Relaxed structures from a DFT study of interstitial F in a stack of orthorhombic Hf0.5Zr0.5O2 between TiN(111) electrodes with 5.6 more O per nm²

They can include metastable forms and reference structures, such as a clean host or a free molecule. Learned potentials proposed many of the starting structures, and made any amorphous part.

A periodic cell (FHf36N60O162Ti80Zr36), relaxed in r2SCAN:
375
Lattice="15.1531 0 0 0 10.5307 0 -0.4786 1.3889 25.1728" pbc="T T T"
Ti 1.726 2.542 0.004
Ti 4.662 2.596 0.016
Ti 7.684 2.566 0.004
Ti 9.165 5.131 0.023
Ti 1.692 7.826 0.024
Ti 7.722 7.829 0.003
Ti 4.651 7.876 0.009
Ti 10.697 7.854 0.005
Ti 3.148 10.408 0.036
Ti 9.188 10.394 0.028
Ti 3.186 5.182 0.07
N 13.751 0.882 1.005
N 0.173 3.48 1.039
N 12.231 3.499 0.962
N 0.129 8.743 1.047
N 1.652 0.817 1.105
N 4.688 0.831 1.103
N 7.683 0.82 1.116
N 10.709 0.824 1.073
N 9.177 3.417 1.144
N 6.182 3.471 1.112
N 1.635 6.06 1.09
N 4.688 6.11 1.133
N 7.68 6.091 1.126
N 10.739 6.067 1.055
N 13.77 6.126 1.087
N 6.197 8.732 1.1
N 9.205 8.686 1.146
N 12.248 8.757 1.052
N 3.187 3.455 1.151
N 3.166 8.704 1.156
Ti 0.092 1.709 2.216
Ti 12.248 1.738 2.226
Ti 10.717 4.322 2.245
Ti 13.767 4.351 2.204
Ti 0.13 6.964 2.245
Ti 13.757 9.662 2.209
Ti 3.175 1.702 2.257
Ti 6.193 1.725 2.311
Ti 9.218 1.696 2.276
Ti 1.636 4.331 2.285
Ti 4.696 4.344 2.324
Ti 7.681 4.328 2.311
Ti 3.166 6.965 2.301
Ti 6.184 6.987 2.335
Ti 9.225 6.967 2.289
Ti 12.263 6.986 2.287
Ti 1.65 9.614 2.301
Ti 4.697 9.623 2.285
Ti 7.695 9.594 2.308
Ti 10.728 9.608 2.263
N 1.635 2.625 3.492
N 4.688 2.586 3.549
N 10.738 2.59 3.503
N 13.759 2.606 3.47
N 0.116 5.232 3.501
N 3.168 5.242 3.549
N 9.216 5.202 3.533
N 12.251 5.221 3.485
N 1.63 7.878 3.537
N 10.739 7.855 3.521
N 13.748 7.862 3.477
N 0.132 10.494 3.518
N 9.219 10.47 3.535
N 12.252 10.507 3.483
N 7.706 2.576 3.557
N 6.185 5.213 3.574
N 7.703 7.841 3.564
N 4.699 7.852 3.562
N 3.144 10.488 3.562
N 6.191 10.475 3.561
Ti 1.624 1.044 4.621
Ti -0.027 8.644 4.626
Ti 3.293 8.654 4.648
Ti 13.78 0.834 4.713
Ti 0.086 3.495 4.748
Ti 12.263 3.49 4.724
Ti 13.772 6.096 4.742
Ti 9.213 8.708 4.741
Ti 4.665 0.834 4.793
Ti 7.71 0.816 4.8
Ti 10.734 0.843 4.764
Ti 6.215 3.445 4.83
Ti 3.191 3.507 4.769
Ti 9.233 3.456 4.767
Ti 1.641 6.139 4.779
Ti 4.687 6.108 4.839
Ti 7.717 6.065 4.801
Ti 10.724 6.096 4.774
Ti 12.244 8.757 4.754
Ti 6.215 8.704 4.888
N 0.132 1.731 5.905
N 9.245 1.695 5.936
N 3.123 1.761 5.879
N 12.252 1.754 5.909
N 1.631 4.383 5.932
N 10.744 4.375 5.917
N 0.113 6.995 5.921
N 12.271 6.997 5.922
N 13.782 9.602 5.901
F 1.571 9.726 5.856
N 10.754 9.651 5.931
N 6.195 1.698 6.019
N 4.667 4.321 5.988
N 7.71 4.3 6.038
N 13.746 4.331 5.961
N 3.165 7.037 5.963
N 9.253 6.963 5.957
N 4.637 9.603 5.977
N 7.76 9.572 6.019
N 6.155 6.977 6.079
Ti 1.668 2.627 6.995
Ti 10.739 2.649 7.008
Ti 12.214 5.25 7.018
Ti 0.105 5.256 7.03
Ti 10.787 7.903 7.013
Ti 13.782 7.873 7.03
Ti 12.316 10.543 7.041
Ti 4.597 2.541 7.08
Ti 7.773 2.496 7.098
Ti 13.772 2.513 7.061
Ti 6.143 5.202 7.099
Ti 9.248 5.222 7.067
Ti 3.125 5.278 7.064
Ti 1.627 7.736 7.145
Ti 7.756 7.77 7.066
Ti 6.202 10.456 7.094
Ti 9.279 10.516 7.059
Ti -0.044 10.596 7.133
Ti 3.262 10.672 7.124
Ti 4.445 8.018 7.207
N 2.719 9.038 8.062
O 10.763 0.907 8.233
O 1.552 1.012 8.25
O 3.103 3.488 8.251
O 12.286 3.529 8.303
O 10.749 6.176 8.257
O 12.289 8.791 8.274
O 1.619 6.093 8.361
O 7.629 0.722 8.501
O 4.614 0.753 8.462
O 6.436 3.29 8.541
O 9.38 3.314 8.511
O -0.065 3.434 8.521
O 7.589 5.918 8.511
O 13.951 6.071 8.519
O 9.461 8.579 8.536
O 6.716 8.669 8.527
O 13.867 0.872 8.572
O 4.656 5.535 8.628
O -0.117 8.7 8.571
O 4.521 8.095 9.406
Hf 5.973 6.801 9.719
Hf 13.432 9.662 9.749
Hf 5.919 1.635 9.842
Hf 0.496 1.772 9.808
Hf 13.474 4.412 9.757
Hf 0.47 7.049 9.819
Hf 8.076 9.511 9.819
Hf 8.048 4.202 9.868
Hf 3.363 9.629 9.929
Hf 10.657 1.969 9.968
Hf 3.355 4.553 9.998
Hf 10.573 7.202 10.01
O 12.079 5.789 10.602
O 12.086 11.081 10.635
O 1.882 3.091 10.655
O 9.257 5.759 10.687
O 9.389 11.075 10.727
O 4.644 3.146 10.764
O 12.05 3.251 10.85
O 1.858 8.346 10.765
O 11.996 8.518 10.813
O 1.913 11.022 10.835
O 1.911 5.802 10.887
O 7.181 2.711 11.006
O 6.791 5.316 10.999
O 6.9 10.693 10.989
O 4.515 0.662 11.133
O 14.53 3.177 11.138
O 14.571 5.805 11.147
O 6.952 8.056 11.067
O 14.569 11.064 11.148
O 9.503 3.285 11.218
O 14.483 8.441 11.169
O 9.364 8.585 11.192
O 4.499 5.986 11.256
O 4.054 8.847 11.803
Zr 3.128 2.004 12.047
Zr 13.054 1.891 12.145
Zr 10.859 4.68 12.08
Zr 13.023 7.168 12.146
Zr 0.822 9.778 12.144
Zr 10.845 9.993 12.056
Zr 0.885 4.454 12.171
Zr 3.072 7.122 12.209
O 10.633 6.783 12.271
Zr 8.449 1.674 12.375
Zr 5.552 4.312 12.402
Zr 8.354 6.977 12.371
Zr 5.767 9.691 12.373
O 1.663 2.957 13.418
O 11.837 3.169 13.392
O 12.4 5.608 13.36
O 1.686 8.328 13.416
O 11.896 8.496 13.407
O 12.302 10.938 13.398
O 2.164 10.968 13.379
O 6.857 3.087 13.512
O 2.093 5.743 13.478
O 7.087 5.743 13.494
O 7.099 11.014 13.516
O 6.81 8.356 13.557
O 4.302 2.539 13.701
O 9.618 10.465 13.67
O 9.671 5.13 13.763
O 14.214 2.389 13.883
O -0.198 5.012 13.918
O 14.212 7.661 13.869
O -0.244 10.311 13.859
O 9.212 2.527 14.057
O 4.748 5.117 14.105
O 4.098 7.659 14.069
O 9.149 7.791 14.08
O 4.761 10.376 14.073
Hf 10.897 6.824 14.533
Hf 10.9 1.556 14.585
Hf 3.045 4.141 14.643
Hf 0.756 1.48 14.678
Hf 13.259 4.142 14.658
Hf 0.718 6.795 14.709
Hf 3.078 9.408 14.714
Hf 13.235 9.443 14.678
Hf 5.811 1.573 14.775
Hf 8.104 4.201 14.752
Hf 5.8 6.819 14.811
Hf 8.116 9.47 14.788
O 12.19 5.565 15.827
O 1.75 2.888 15.945
O 11.859 2.908 15.886
O 11.841 8.183 15.878
O 12.194 10.817 15.906
O 6.798 2.911 16.046
O 2.11 5.526 15.97
O 7.119 5.532 16.034
O 1.734 8.167 15.979
O 2.086 10.794 15.965
O 7.118 10.821 16.027
O 6.805 8.186 16.07
O 9.802 0.998 16.332
O 9.811 6.286 16.298
O -0.291 0.987 16.424
O 4.131 3.629 16.395
O -0.284 6.263 16.433
O 14.244 8.911 16.421
O 4.763 1.045 16.512
O 14.224 3.648 16.453
O 9.165 3.661 16.466
O 4.098 8.943 16.506
O 9.166 8.944 16.483
O 4.797 6.309 16.586
Zr 10.842 4.549 17.13
Zr 13.209 1.886 17.193
Zr 0.739 4.518 17.245
Zr 13.204 7.171 17.159
Zr 10.829 9.81 17.203
Zr 3.11 1.904 17.281
Zr 8.212 1.889 17.266
Zr 5.739 4.513 17.321
Zr 8.232 7.126 17.279
Zr 3.114 7.164 17.277
Zr 0.725 9.788 17.283
Zr 5.763 9.792 17.316
O 11.833 3.182 18.441
O 12.199 5.815 18.39
O 11.858 8.446 18.446
O 12.19 11.087 18.505
O 1.76 3.211 18.56
O 6.831 3.234 18.617
O 2.088 5.833 18.561
O 7.134 5.865 18.573
O 1.768 8.476 18.581
O 6.804 8.495 18.64
O 2.075 11.113 18.572
O 7.139 11.121 18.557
O 9.772 5.183 18.817
O 14.258 2.493 18.92
O 14.253 7.803 18.908
O 9.785 10.427 18.923
O 9.216 2.526 18.978
O 4.164 2.551 19.003
O -0.308 5.159 18.954
O 4.154 7.798 19.035
O 9.23 7.805 18.962
O -0.307 10.414 19.009
O 4.73 10.434 19.035
O 4.729 5.149 19.053
Hf 13.168 4.233 19.669
Hf 10.91 6.868 19.698
Hf 13.171 9.488 19.741
Hf 0.707 1.632 19.807
Hf 5.819 1.639 19.794
Hf 10.857 1.624 19.753
Hf 3.08 4.249 19.845
Hf 8.232 4.286 19.799
Hf 0.698 6.888 19.757
Hf 5.815 6.902 19.815
Hf 3.125 9.497 19.843
Hf 8.196 9.508 19.822
O 12.172 5.562 20.901
O 11.849 2.943 21.016
O 11.826 8.218 21.012
O 7.11 5.537 21.107
O 2.067 5.59 21.15
O 7.118 10.815 21.09
O 12.199 10.893 21.113
O 1.704 2.941 21.154
O 6.767 2.944 21.214
O 9.698 6.184 21.219
O 1.679 8.218 21.177
O 2.124 10.842 21.161
O 14.217 3.618 21.319
O 6.808 8.175 21.251
O 9.245 3.572 21.432
O -0.353 6.318 21.391
O 4.72 6.266 21.448
O 14.169 8.941 21.403
O 4.758 11.536 21.446
O 9.721 11.463 21.357
O 4.119 3.609 21.545
O 9.243 8.824 21.469
O -0.314 11.522 21.505
O 4.128 8.848 21.555
Zr 8.207 1.889 22.242
Zr 10.823 9.787 22.215
Zr 3.146 1.887 22.278
Zr 13.277 2.045 22.317
Zr 10.846 4.656 22.264
Zr 8.258 7.02 22.31
Zr 3.105 7.068 22.335
Zr 0.606 9.774 22.255
Zr 5.685 4.649 22.383
Zr 0.465 4.671 22.354
Zr 5.695 9.876 22.373
Zr 13.275 7.228 22.493
O 11.716 6.221 23.286
O 14.079 5.473 23.597
O 11.819 3.196 23.706
O 9.504 5.379 23.718
O 11.803 8.736 23.734
O -0.306 3.012 23.795
O 6.985 5.824 23.775
O -0.271 8.406 23.798
O 7.153 11.025 23.781
O 5.692 3.205 23.915
O 1.474 5.745 23.859
O 4.202 5.726 23.882
O 5.692 8.489 23.941
O 1.216 10.932 23.9
O 10.197 10.917 23.923
O 4.191 10.978 23.87
O 13.293 11.149 23.864
O 8.628 2.887 23.977
O 2.712 2.995 23.96
O 8.681 8.223 23.972
O 2.701 8.304 23.959
Ti 10.145 3.953 25.131
Ti 13.366 4.03 25.055
Ti -0.379 6.654 25.083
Ti 11.801 6.697 25.148
Ti 13.279 9.256 25.086
Ti -0.3 11.9 25.116
Ti 11.741 11.905 25.118
Ti 5.674 6.62 25.169
Ti 5.695 11.878 25.154

A periodic cell (FHf36N60O162Ti80Zr36), relaxed in r2SCAN:
375
Lattice="15.1531 0 0 0 10.5307 0 -0.4786 1.3889 25.1728" pbc="T T T"
Ti 1.774 2.535 0.004
Ti 4.715 2.588 0.007
Ti 9.231 5.111 0.017
Ti 12.331 5.275 -0.001
Ti 1.745 7.823 0.018
Ti 10.755 7.837 0.009
Ti 4.701 7.865 0
Ti 3.2 10.394 0.031
Ti 9.25 10.377 0.024
Ti 3.236 5.161 0.06
N 13.81 0.866 1.026
N 0.227 3.473 1.047
N 12.29 3.484 0.984
N 0.174 8.733 1.047
N 1.702 0.805 1.108
N 4.739 0.82 1.093
N 7.744 0.812 1.107
N 10.765 0.804 1.088
N 3.238 3.443 1.15
N 9.239 3.402 1.15
N 6.24 3.459 1.101
N 1.683 6.051 1.089
N 4.74 6.095 1.116
N 7.741 6.081 1.109
N 10.8 6.05 1.063
N 13.821 6.109 1.108
N 6.254 8.722 1.082
N 9.266 8.675 1.146
N 12.311 8.742 1.061
N 3.22 8.694 1.151
Ti 0.143 1.698 2.234
Ti 3.231 1.694 2.249
Ti 12.318 1.722 2.246
Ti 13.831 4.343 2.218
Ti 13.817 9.653 2.23
Ti 6.246 1.715 2.302
Ti 9.273 1.682 2.284
Ti 1.696 4.319 2.293
Ti 4.755 4.324 2.31
Ti 7.736 4.309 2.304
Ti 10.767 4.312 2.263
Ti 0.183 6.96 2.259
Ti 3.214 6.953 2.278
Ti 6.236 6.978 2.316
Ti 9.282 6.956 2.281
Ti 12.328 6.981 2.301
Ti 1.717 9.599 2.312
Ti 4.75 9.608 2.264
Ti 7.758 9.574 2.294
Ti 10.778 9.594 2.269
N 1.687 2.613 3.497
N 4.74 2.58 3.542
N 10.799 2.576 3.515
N 13.824 2.59 3.497
N 0.176 5.227 3.512
N 3.225 5.225 3.534
N 9.267 5.192 3.535
N 12.308 5.212 3.502
N 4.762 7.838 3.527
N 10.798 7.838 3.526
N 13.807 7.846 3.5
N 1.687 7.859 3.535
N 0.186 10.481 3.52
N 6.253 10.469 3.535
N 9.274 10.463 3.536
N 12.318 10.492 3.502
N 7.761 2.572 3.558
N 6.244 5.196 3.552
N 7.772 7.829 3.553
N 3.213 10.479 3.553
Ti 1.665 1.038 4.645
Ti 3.37 8.631 4.639
Ti 12.324 3.474 4.735
Ti 0.018 8.648 4.663
Ti 4.733 0.819 4.761
Ti 7.753 0.818 4.795
Ti 10.801 0.824 4.769
Ti 13.866 0.8 4.779
Ti 6.274 3.44 4.828
Ti 9.304 3.447 4.768
Ti 0.139 3.495 4.751
Ti 3.236 3.497 4.766
Ti 1.714 6.129 4.773
Ti 4.729 6.082 4.796
Ti 7.765 6.06 4.774
Ti 10.771 6.081 4.785
Ti 13.832 6.06 4.779
Ti 6.288 8.738 4.82
Ti 9.299 8.725 4.757
Ti 12.295 8.745 4.753
F 1.703 9.642 5.655
N 9.3 1.687 5.947
N 3.187 1.756 5.896
N 1.71 4.382 5.939
N 10.788 4.359 5.912
N 6.245 6.963 5.95
N 10.793 9.635 5.92
N 0.19 1.66 5.979
N 6.235 1.682 6
N 12.329 1.738 5.951
N 4.734 4.309 5.977
N 7.737 4.314 6.048
N 13.791 4.344 5.966
N 0.18 6.966 5.966
N 3.219 7.032 5.977
N 9.293 6.952 5.962
N 12.331 6.994 5.959
N 4.697 9.588 5.981
N 7.807 9.566 6.004
N 13.884 9.635 5.986
Ti 1.704 2.612 6.989
Ti 13.856 2.602 7.035
Ti 10.794 2.652 7.02
Ti 12.239 5.222 7.032
Ti 10.825 7.914 7.025
Ti 12.299 10.482 7.012
Ti 4.672 2.546 7.077
Ti 7.8 2.491 7.095
Ti 0.172 5.202 7.057
Ti 9.281 5.197 7.074
Ti 3.247 5.255 7.07
Ti 6.128 5.274 7.146
Ti 1.698 7.732 7.123
Ti 7.79 7.749 7.071
Ti 4.754 7.869 7.067
Ti 13.843 7.921 7.052
Ti 6.253 10.442 7.073
Ti 9.315 10.492 7.062
Ti 3.275 10.643 7.084
Ti 0.377 10.366 7.333
N 2.13 9.366 8.103
O 10.793 0.907 8.238
O 3.124 3.487 8.232
O 12.302 3.502 8.315
O 10.767 6.178 8.26
O 12.283 8.803 8.291
O 4.651 0.711 8.427
O 1.655 1.254 8.39
O 1.639 6.16 8.371
O 7.66 0.709 8.471
O 14.023 0.754 8.525
O 6.441 3.259 8.524
O 9.388 3.319 8.514
O 7.599 5.94 8.501
O 13.978 6.026 8.528
O 9.429 8.58 8.511
O 6.623 8.712 8.47
O -0.108 3.462 8.592
O 4.692 5.373 8.7
O 14.877 8.612 8.721
O 4.265 8.03 9.083
Hf 5.843 6.859 9.633
Hf 13.44 4.41 9.79
Hf 8.034 9.521 9.788
Hf 3.234 9.624 9.841
Hf 13.402 9.661 9.812
Hf 5.849 1.641 9.855
Hf 0.44 1.777 9.852
Hf 7.996 4.223 9.853
Hf 0.425 7.013 9.866
Hf 10.608 1.975 9.971
Hf 3.31 4.528 10.01
Hf 10.544 7.194 10.014
O 12.045 5.803 10.622
O 12.041 11.101 10.636
O 1.842 3.086 10.7
O 9.223 5.76 10.677
O 9.338 11.077 10.728
O 4.6 3.121 10.778
O 1.807 8.328 10.802
O 11.949 8.52 10.832
O 11.992 3.259 10.863
O 1.861 5.776 10.904
O 1.844 10.994 10.877
O 7.127 2.732 11.005
O 6.739 5.358 10.959
O 6.91 8.084 10.994
O 6.843 10.706 10.957
O 4.426 0.641 11.119
O 14.477 3.181 11.181
O 9.448 3.296 11.224
O 14.526 5.804 11.188
O 4.432 5.978 11.228
O 14.433 8.439 11.245
O 9.324 8.594 11.17
O 14.497 11.06 11.202
O 4.137 8.719 11.585
Zr 3.081 1.985 12.07
Zr 10.804 4.682 12.096
Zr 10.794 10 12.059
Zr 12.999 1.896 12.166
Zr 0.846 4.447 12.204
Zr 3.033 7.126 12.199
Zr 12.973 7.169 12.177
Zr 0.763 9.771 12.177
O 10.562 6.778 12.285
Zr 8.273 7 12.316
Zr 5.702 9.684 12.324
Zr 8.397 1.688 12.372
Zr 5.533 4.328 12.365
O 1.62 2.957 13.446
O 11.789 3.168 13.409
O 12.352 5.609 13.375
O 1.667 8.336 13.431
O 11.844 8.491 13.422
O 12.256 10.933 13.407
O 2.119 10.97 13.406
O 6.817 3.086 13.498
O 2.057 5.744 13.489
O 7.067 5.733 13.468
O 6.769 8.349 13.502
O 7.06 11.005 13.492
O 4.252 2.532 13.724
O 9.585 10.457 13.682
O 9.673 5.095 13.819
O 14.164 2.387 13.909
O -0.239 5.011 13.948
O 14.169 7.659 13.906
O 14.87 10.308 13.903
O 4.081 7.698 14.013
O 4.705 10.372 14.019
O 9.157 2.507 14.074
O 4.718 5.126 14.08
O 9.078 7.769 14.074
Hf 10.835 6.824 14.541
Hf 10.858 1.556 14.598
Hf 3.019 4.143 14.64
Hf 0.709 1.485 14.701
Hf 13.211 4.145 14.676
Hf 8.067 4.199 14.746
Hf 0.684 6.792 14.724
Hf 3.034 9.42 14.732
Hf 13.187 9.439 14.695
Hf 5.778 1.569 14.75
Hf 5.766 6.821 14.775
Hf 8.067 9.464 14.76
O 12.151 5.571 15.844
O 11.815 2.913 15.902
O 11.795 8.187 15.891
O 12.156 10.821 15.919
O 1.715 2.893 15.961
O 6.755 2.917 16.027
O 2.078 5.528 15.977
O 7.086 5.548 16.01
O 1.701 8.167 15.99
O 6.758 8.198 16.034
O 2.045 10.797 15.983
O 7.085 10.828 16.006
O 9.778 6.298 16.328
O 9.776 1.009 16.356
O 4.097 3.636 16.4
O 14.199 8.919 16.442
O 4.722 1.04 16.484
O 14.829 0.996 16.455
O 9.116 3.675 16.482
O 14.182 3.654 16.471
O -0.312 6.268 16.454
O 4.065 8.942 16.499
O 9.122 8.959 16.472
O 4.76 6.318 16.554
Zr 10.804 4.553 17.146
Zr 13.169 1.891 17.206
Zr 13.164 7.172 17.164
Zr 10.789 9.808 17.212
Zr 3.079 1.907 17.28
Zr 8.172 1.896 17.253
Zr 0.707 4.52 17.251
Zr 5.711 4.521 17.297
Zr 8.185 7.144 17.261
Zr 3.084 7.159 17.278
Zr 0.686 9.789 17.298
Zr 5.731 9.799 17.295
O 12.17 5.815 18.402
O 11.799 3.183 18.454
O 11.825 8.445 18.455
O 7.112 11.115 18.542
O 12.161 11.086 18.518
O 1.731 3.214 18.569
O 6.793 3.229 18.594
O 2.06 5.834 18.563
O 7.11 5.859 18.55
O 1.74 8.478 18.588
O 6.771 8.489 18.607
O 2.05 11.114 18.575
O 14.224 2.494 18.939
O 9.757 5.174 18.858
O 14.223 7.805 18.919
O 9.764 10.423 18.946
O 9.174 2.515 18.983
O 4.133 2.551 19.003
O -0.332 5.159 18.971
O 4.701 5.156 19.031
O 4.125 7.799 19.031
O 9.19 7.8 18.959
O -0.329 10.416 19.029
O 4.705 10.439 19.02
Hf 13.141 4.238 19.681
Hf 10.877 6.873 19.706
Hf 13.145 9.486 19.748
Hf 0.686 1.637 19.806
Hf 5.796 1.642 19.78
Hf 10.826 1.631 19.76
Hf 3.06 4.254 19.841
Hf 8.19 4.275 19.789
Hf 0.671 6.89 19.762
Hf 5.792 6.899 19.792
Hf 3.105 9.502 19.838
Hf 8.154 9.51 19.805
O 12.153 5.573 20.91
O 11.823 2.948 21.026
O 11.803 8.226 21.016
O 2.049 5.594 21.145
O 7.092 5.555 21.085
O 7.095 10.831 21.08
O 12.186 10.903 21.126
O 1.688 2.949 21.159
O 6.755 2.96 21.185
O 1.666 8.224 21.183
O 6.79 8.19 21.211
O 2.109 10.846 21.155
O 14.189 3.628 21.342
O 9.695 6.224 21.271
O 9.221 3.601 21.43
O -0.367 6.326 21.403
O 4.706 6.274 21.433
O 14.149 8.953 21.414
O 9.714 11.491 21.389
O 4.736 11.55 21.433
O 4.11 3.621 21.541
O 4.121 8.86 21.55
O 9.208 8.858 21.46
O -0.318 11.534 21.514
Zr 8.19 1.912 22.24
Zr 10.808 9.79 22.216
Zr 3.128 1.896 22.266
Zr 13.259 2.04 22.316
Zr 10.837 4.659 22.273
Zr 3.094 7.071 22.323
Zr 8.221 7.069 22.286
Zr 0.594 9.787 22.255
Zr 0.453 4.678 22.361
Zr 5.681 4.66 22.377
Zr 5.676 9.895 22.373
Zr 13.263 7.242 22.503
O 11.721 6.229 23.304
O 14.089 5.487 23.624
O 11.863 3.19 23.721
O 7.032 5.829 23.747
O 11.855 8.764 23.712
O -0.257 3.027 23.809
O 9.554 5.319 23.765
O -0.226 8.407 23.798
O 7.204 11.022 23.771
O 5.754 3.199 23.9
O 1.508 5.737 23.852
O 4.249 5.708 23.871
O 5.749 8.484 23.924
O 1.264 10.935 23.892
O 10.257 10.908 23.944
O 4.245 10.959 23.861
O 13.345 11.159 23.874
O 8.688 2.862 23.98
O 2.76 2.986 23.965
O 8.751 8.203 23.963
O 2.746 8.291 23.962
Ti 13.423 4.006 25.073
Ti -0.331 6.662 25.09
Ti 13.329 9.211 25.083
Ti -0.257 11.898 25.122
Ti 5.755 11.873 25.145
Ti 11.802 11.888 25.139
Ti 10.216 3.929 25.151
Ti 7.266 3.956 25.168
Ti 5.733 6.607 25.157
Ti 7.306 9.218 25.162
